Relaxed point defects in CaHfO3 (Cmcm)

Each is one defect in a periodic cell, named by the atoms that it adds and removes. Nearby atoms may have rearranged, and its site needn't be the most stable one. Unless it was free, the lattice is the bulk crystal's, which may come from another functional.

One interstitial H atom (Ca4HHf4O12), relaxed in r2SCAN with the lattice free:
21
Lattice="-1.5908 -5.242 0.0015 3.1735 0.005 -7.5554 12.6947 0.0146 -15.1105" pbc="T T T"
O 12.697 -3.945 -19.333
Hf 12.71 -0.027 -18.913
O 11.106 -4.465 -17.008
H 11.107 -1.12 -16.786
O 11.112 -1.343 -15.794
O 9.521 -3.93 -14.657
Ca 7.941 -2.589 -13.304
O 9.549 -0.905 -13.244
O 6.341 -3.973 -11.804
O 7.94 -1.383 -10.778
O 4.759 -4.513 -9.451
Ca 6.294 -2.831 -9.472
O 4.759 -1.381 -8.01
Hf 1.633 -5.231 -7.54
Hf 6.294 -0.013 -7.531
O 3.168 -3.907 -7.096
O 3.147 -0.915 -5.699
Ca 1.584 -2.642 -5.53
Hf 3.158 -0.095 -3.801
O 1.585 -1.435 -3.342
Ca 0.053 -2.815 -1.97
